Relaxed crystal structures

Ca4Cu3Ga (Pmm2), relaxed in r2SCAN+rVV10:
{"group": "Pmm2", "cell": {"a": 4.197, "b": 4.226, "c": 10.83}, "sites": [["Ca", "1a", 0, 0, 0], ["Ca", "1b", 0, 0.5, 0.2942], ["Ca", "1c", 0.5, 0, 0.5051], ["Ca", "1d", 0.5, 0.5, 0.7848], ["Cu", "1a", 0, 0, 0.7007], ["Cu", "1b", 0, 0.5, 0.5888], ["Cu", "1c", 0.5, 0, 0.2048], ["Ga", "1d", 0.5, 0.5, 0.086]]}

Ca4Cu3Ga (Pmm2), relaxed in PBEsol:
{"group": "Pmm2", "cell": {"a": 4.122, "b": 4.208, "c": 10.849}, "sites": [["Ca", "1a", 0, 0, 0], ["Ca", "1b", 0, 0.5, 0.295], ["Ca", "1c", 0.5, 0, 0.5062], ["Ca", "1d", 0.5, 0.5, 0.7846], ["Cu", "1a", 0, 0, 0.7027], ["Cu", "1b", 0, 0.5, 0.5877], ["Cu", "1c", 0.5, 0, 0.2066], ["Ga", "1d", 0.5, 0.5, 0.0856]]}

Ba4Zn3Ga (Pmm2), relaxed in r2SCAN+rVV10:
{"group": "Pmm2", "cell": {"a": 4.586, "b": 5.341, "c": 11.013}, "sites": [["Ba", "1a", 0, 0, 0], ["Ba", "1b", 0, 0.5, 0.4969], ["Ba", "1c", 0.5, 0, 0.3031], ["Ba", "1d", 0.5, 0.5, 0.8011], ["Zn", "1a", 0, 0, 0.6896], ["Zn", "1b", 0, 0.5, 0.1907], ["Zn", "1c", 0.5, 0, 0.6098], ["Ga", "1d", 0.5, 0.5, 0.1092]]}

Sc4Ru3Ga (R-3m), relaxed in r2SCAN+rVV10:
{"group": "R-3m", "cell": {"a": 4.546, "c": 22.285}, "sites": [["Sc", "6c", 0, 0, 0.1207], ["Sc", "6c", 0, 0, 0.3717], ["Ru", "3a", 0, 0, 0], ["Ru", "6c", 0, 0, 0.2479], ["Ga", "3b", 0, 0, 0.5]]}

Pd4Au3Ga (I4/mmm), relaxed in r2SCAN+rVV10:
{"group": "I4/mmm", "cell": {"a": 4.141, "c": 14.493}, "sites": [["Pd", "8g", 0, 0.5, 0.1187], ["Au", "2a", 0, 0, 0], ["Au", "4e", 0, 0, 0.2493], ["Ga", "2b", 0, 0, 0.5]]}

Pd4Au3Ga (P4/mmm), relaxed in r2SCAN+rVV10:
{"group": "P4/mmm", "cell": {"a": 4.185, "c": 7.112}, "sites": [["Ga", "1a", 0, 0, 0], ["Au", "1c", 0.5, 0.5, 0], ["Pd", "4i", 0, 0.5, 0.2368], ["Au", "1b", 0, 0, 0.5], ["Au", "1d", 0.5, 0.5, 0.5]]}

Rh4In3Ga (P4/mmm), relaxed in r2SCAN+rVV10:
{"group": "P4/mmm", "cell": {"a": 3.064, "c": 13.242}, "sites": [["Rh", "2g", 0, 0, 0.131], ["Rh", "2g", 0, 0, 0.3909], ["In", "1c", 0.5, 0.5, 0], ["In", "2h", 0.5, 0.5, 0.2583], ["Ga", "1d", 0.5, 0.5, 0.5]]}

Rh4In3Ga (Im-3m), relaxed in r2SCAN+rVV10:
{"group": "Im-3m", "cell": {"a": 6.296}, "sites": [["Ga", "2a", 0, 0, 0], ["In", "6b", 0, 0.5, 0.5], ["Rh", "8c", 0.25, 0.25, 0.25]]}

Ag4Au3Ga (I4/mmm), relaxed in r2SCAN+rVV10:
{"group": "I4/mmm", "cell": {"a": 4.009, "c": 16.8}, "sites": [["Ag", "8g", 0, 0.5, 0.124], ["Au", "2a", 0, 0, 0], ["Au", "4e", 0, 0, 0.249], ["Ga", "2b", 0, 0, 0.5]]}
